Relaxed surfaces of Sb2I2V (R-3m)

Miller indices refer to the conventional cell with roughly a = 4.1 Å, c = 35.6 Å. A slab's termination, or an adsorbate's site, needn't be the most stable one. Unless it was free, the lattice is the bulk crystal's, which may come from another functional.

A (0001) slab (8 I, 8 Sb and 4 V atoms), relaxed in r2SCAN+rVV10 with the first 4 atoms held:
20
Lattice="7.0446 0 0 0 8.1045 0 0 0 22.9563" pbc="T T F"
I 7.036 0.026 12.44
I 3.514 2 12.44
I 7.036 4.078 12.44
I 3.514 6.052 12.44
Sb 7.035 0.002 7.274
Sb 3.513 2.024 7.274
Sb 7.035 4.054 7.274
Sb 3.513 6.076 7.274
Sb 1.167 2.028 8.898
Sb 4.689 4.05 8.898
Sb 1.167 6.081 8.898
Sb 4.689 8.102 8.898
V 1.172 2.058 14.059
V 4.695 4.021 14.059
V 1.172 6.11 14.059
V 4.695 8.073 14.059
I 2.353 0.026 15.677
I 5.875 2 15.677
I 2.353 4.079 15.677
I 5.875 6.052 15.677

A (10-14) slab (16 I, 16 Sb and 8 V atoms), relaxed in r2SCAN+rVV10:
40
Lattice="8.1045 0 0 4.0522 12.8209 0 0 0 27.1706" pbc="T T F"
Sb 4.804 4.15 7.284
Sb 7.456 4.158 7.356
I 4.109 8.422 8.019
I 8.159 8.416 8.037
V 10.19 10.139 8.847
V 6.135 10.137 8.853
I 4.099 12.136 9.155
I 8.153 12.129 9.157
Sb 4.112 3.545 9.98
Sb 8.039 3.603 10.091
Sb 2.062 5.507 10.364
Sb 6.024 5.5 10.711
I 6.042 9.585 11.558
I 10.11 9.581 11.551
V 4.018 11.542 11.97
V 8.074 11.533 11.97
I 2.004 0.661 12.417
I 6.049 0.668 12.418
Sb 2.051 4.852 13.176
Sb 6.06 4.837 13.474
Sb 8.123 6.781 13.697
Sb 4.028 6.765 13.995
I 8.134 10.95 14.752
I 4.074 10.957 14.754
V 2.06 0.076 15.201
V 6.109 0.085 15.2
I 4.073 2.037 15.62
I 8.141 2.033 15.613
Sb 8.159 6.118 16.459
Sb 4.017 6.111 16.807
Sb 6.144 8.015 17.08
Sb 10.07 8.073 17.191
I 6.031 12.302 18.015
I 10.082 12.31 18.013
V 3.993 1.479 18.324
V 8.048 1.481 18.317
I 6.023 3.202 19.134
I 1.969 3.196 19.151
Sb 6.727 7.46 19.815
Sb 9.379 7.468 19.886

A (0 1 -1 14) slab (24 I, 24 Sb and 12 V atoms), relaxed in r2SCAN+rVV10 with the first 22 atoms held:
60
Lattice="8.1045 0 0 4.0522 20.3078 0 0 0 28.9472" pbc="T T F"
Sb 2.026 1.427 13.391
Sb 6.079 1.427 13.391
V 2.058 10.154 13.421
V 6.11 10.154 13.421
I 6.052 12.999 13.356
I 10.104 12.999 13.356
I 2 7.309 13.487
I 6.052 7.309 13.487
Sb 6.079 18.881 13.452
Sb 10.131 18.881 13.452
I 4.078 10.148 15.425
I 8.131 10.148 15.425
V 4.021 7.303 15.49
V 8.073 7.303 15.49
Sb 4.052 16.03 15.521
Sb 8.104 16.03 15.521
Sb 4.052 18.884 15.46
Sb 8.104 18.884 15.46
I 4.078 4.458 15.556
I 8.131 4.458 15.556
I 2 7.298 17.494
I 6.052 7.298 17.494
I 4.109 16.26 7.52
I 8.161 16.26 7.52
I 6.048 12.99 9.348
I 10.101 12.99 9.348
V 6.135 15.764 9.346
V 10.188 15.764 9.346
Sb 2.547 3.453 9.385
Sb 6.6 3.453 9.385
Sb 4.595 4.231 11.193
Sb 8.648 4.231 11.193
Sb 3.96 1.427 11.299
Sb 8.013 1.427 11.299
I 4.078 10.151 11.418
I 8.13 10.151 11.418
V 4.018 12.996 11.351
V 8.071 12.996 11.351
I 4.098 15.855 11.354
I 8.15 15.855 11.354
Sb 6.261 13.19 17.536
Sb 10.314 13.19 17.536
Sb 6.083 16.034 17.533
Sb 10.135 16.034 17.533
I 1.978 1.6 17.554
I 6.031 1.6 17.554
V 2.06 4.456 17.559
V 6.112 4.456 17.559
V 3.993 1.696 19.563
V 8.045 1.696 19.563
I 4.082 4.471 19.563
I 8.134 4.471 19.563
Sb 4.33 13.122 19.63
Sb 8.382 13.122 19.63
Sb 3.661 10.324 19.664
Sb 7.713 10.324 19.664
I 1.968 1.206 21.39
I 6.02 1.206 21.39
Sb 5.711 11.054 21.491
Sb 9.763 11.054 21.491

A (0 1 -1 11) slab (40 I, 40 Sb and 20 V atoms), relaxed in r2SCAN+rVV10 with the first 48 atoms held:
100
Lattice="8.1045 0 0 0 35.1588 0 0 0 29.4978" pbc="T T F"
I 2 7.266 12.06
I 6.052 7.266 12.06
I 0.026 24.845 12.06
I 4.078 24.845 12.06
Sb 2.026 1.414 12.657
Sb 6.079 1.414 12.657
Sb 0 18.993 12.657
Sb 4.052 18.993 12.657
Sb 0 16.166 13.053
Sb 4.052 16.166 13.053
Sb 2.026 33.745 13.053
Sb 6.079 33.745 13.053
I 0.026 10.314 13.65
I 4.078 10.314 13.65
I 2 27.893 13.65
I 6.052 27.893 13.65
V 4.021 7.496 14.05
V 8.073 7.496 14.05
V 2.058 25.075 14.05
V 6.11 25.075 14.05
I 0.026 4.679 14.45
I 4.078 4.679 14.45
I 2 22.258 14.45
I 6.052 22.258 14.45
Sb 2.026 16.406 15.047
Sb 6.079 16.406 15.047
Sb 0 33.985 15.047
Sb 4.052 33.985 15.047
Sb 2.026 13.578 15.443
Sb 6.079 13.578 15.443
Sb 0 31.158 15.443
Sb 4.052 31.158 15.443
I 2 7.726 16.04
I 6.052 7.726 16.04
I 0.026 25.306 16.04
I 4.078 25.306 16.04
V 2.058 4.909 16.44
V 6.11 4.909 16.44
V 4.021 22.488 16.44
V 8.073 22.488 16.44
I 2 2.091 16.84
I 6.052 2.091 16.84
I 0.026 19.671 16.84
I 4.078 19.671 16.84
Sb 0 13.819 17.438
Sb 4.052 13.819 17.438
Sb 2.026 31.398 17.438
Sb 6.079 31.398 17.438
I 1.969 12.851 7.465
I 6.021 12.851 7.465
I 0.057 30.451 7.472
I 4.109 30.451 7.472
Sb 2.549 2.947 8.44
Sb 6.602 2.947 8.44
V 3.995 12.585 9.338
V 8.047 12.585 9.338
V 2.084 30.174 9.343
V 6.136 30.174 9.343
I 0.03 9.83 9.672
I 4.082 9.83 9.672
I 1.997 27.419 9.67
I 6.049 27.419 9.67
Sb 0.544 3.934 10.143
Sb 4.597 3.934 10.143
Sb 3.959 1.163 10.579
Sb 8.012 1.163 10.579
Sb 2.026 18.308 10.816
Sb 6.078 18.308 10.816
I 1.98 12.918 11.321
I 6.032 12.918 11.321
I 0.046 30.499 11.328
I 4.099 30.499 11.328
V 2.061 10.081 11.661
V 6.113 10.081 11.661
V 4.019 27.662 11.659
V 8.071 27.662 11.659
Sb 2.199 28.578 17.787
Sb 6.251 28.578 17.787
Sb 4.044 10.986 17.894
Sb 8.096 10.986 17.894
I 0.03 5.195 18.429
I 4.083 5.195 18.429
I 1.986 22.762 18.428
I 6.038 22.762 18.428
V 4.013 2.449 18.819
V 8.066 2.449 18.819
V 2.063 20.021 18.819
V 6.115 20.021 18.819
Sb 2.018 11.645 19.74
Sb 6.07 11.645 19.74
Sb 0.267 28.774 19.873
Sb 4.319 28.774 19.873
Sb 3.648 26.002 20.254
Sb 7.7 26.002 20.254
I 1.987 2.214 20.696
I 6.039 2.214 20.696
I 0.036 19.804 20.699
I 4.088 19.804 20.699
Sb 1.645 26.953 21.975
Sb 5.697 26.953 21.975
